Relaxed surfaces of TaTi3N4 (Pm-3m)

Miller indices refer to the conventional cell with roughly a = 4.3 Å. A slab's termination, or an adsorbate's site, needn't be the most stable one. Unless it was free, the lattice is the bulk crystal's, which may come from another functional.

A (100) slab (8 N, 2 Ta and 6 Ti atoms), relaxed in r2SCAN with the first 8 atoms held:
16
Lattice="4.2803 0 0 0 4.2803 0 0 0 21.3204" pbc="T T F"
N 2.14 0 6.112
N 0 2.14 6.112
Ta 0 0 6.321
Ti 2.14 2.14 6.349
N 0 0 8.34
Ti 2.14 0 8.34
Ti 0 2.14 8.34
N 2.14 2.14 8.34
N 2.14 0 10.487
N 0 2.14 10.487
Ti 2.14 2.14 10.458
Ta 0 0 10.557
Ti 2.14 0 12.524
Ti 0 2.14 12.524
N 2.14 2.14 12.643
N 0 0 12.728

A (100) slab (8 N, 2 Ta and 6 Ti atoms), relaxed in r2SCAN with the first 8 atoms held:
16
Lattice="4.2803 0 0 0 4.2803 0 0 0 21.3204" pbc="T T F"
N 0 0 6.143
N 2.14 2.14 6.173
Ti 2.14 0 6.311
Ti 0 2.14 6.311
Ta 0 0 8.34
N 2.14 0 8.34
N 0 2.14 8.34
Ti 2.14 2.14 8.34
N 0 0 10.49
Ti 2.14 0 10.512
Ti 0 2.14 10.512
N 2.14 2.14 10.486
Ta 0 0 12.513
Ti 2.14 2.14 12.487
N 2.14 0 12.728
N 0 2.14 12.728

A (100) slab with H added as an adsorbate (1 H, 16 N, 4 Ta and 12 Ti atoms), relaxed in r2SCAN with the first 16 atoms held:
33
Lattice="4.2803 4.2803 0 -4.2803 4.2803 0 0 0 21.3204" pbc="T T F"
N 0 0 6.143
N 0 4.28 6.143
N -2.14 2.14 6.173
N 2.14 2.14 6.173
Ti 0 2.14 6.311
Ti -2.14 4.28 6.311
Ti 2.14 4.28 6.311
Ti 0 6.42 6.311
Ta 0 0 8.34
Ti -2.14 2.14 8.34
N 0 2.14 8.34
Ti 2.14 2.14 8.34
N -2.14 4.28 8.34
Ta 0 4.28 8.34
N 2.14 4.28 8.34
N 0 6.42 8.34
N 0 0 10.471
N -2.14 2.14 10.5
Ti 0 2.088 10.519
N 2.141 2.14 10.5
Ti -2.192 4.28 10.518
N 0 4.28 10.507
Ti 2.193 4.28 10.519
Ti 0 6.473 10.519
Ti -2.14 2.141 12.513
Ta 0.001 4.28 12.507
Ti -2.14 6.42 12.513
Ta 0 0 12.714
N 0 2.156 12.7
N -2.124 4.28 12.7
N 2.124 4.28 12.701
N 0 6.404 12.7
H -4.279 4.28 14.517

A (100) slab with H added as an adsorbate (1 H, 16 N, 4 Ta and 12 Ti atoms), relaxed in r2SCAN with the first 16 atoms held:
33
Lattice="4.2803 4.2803 0 -4.2803 4.2803 0 0 0 21.3204" pbc="T T F"
N 0 2.14 6.112
N -2.14 4.28 6.112
N 2.14 4.28 6.112
N 0 6.42 6.112
Ta 0 0 6.321
Ti -2.14 2.14 6.349
Ti 2.14 2.14 6.349
Ta 0 4.28 6.321
N 0 0 8.34
N -2.14 2.14 8.34
Ti 0 2.14 8.34
N 2.14 2.14 8.34
Ti -2.14 4.28 8.34
N 0 4.28 8.34
Ti 2.14 4.28 8.34
Ti 0 6.42 8.34
N 0 2.14 10.498
Ti -2.14 2.172 10.47
Ta -4.253 4.28 10.544
N -2.14 4.28 10.493
Ta -0.027 4.28 10.544
N 2.14 4.28 10.499
Ti -2.14 6.388 10.47
N 0 6.42 10.498
Ti 0 2.14 12.548
Ti 2.14 4.28 12.523
Ti 0 6.42 12.548
N 2.14 2.152 12.629
N 2.14 6.409 12.629
N 0.009 4.28 12.69
N 4.271 4.28 12.69
Ti -2.14 4.28 12.766
H -2.14 4.28 14.501
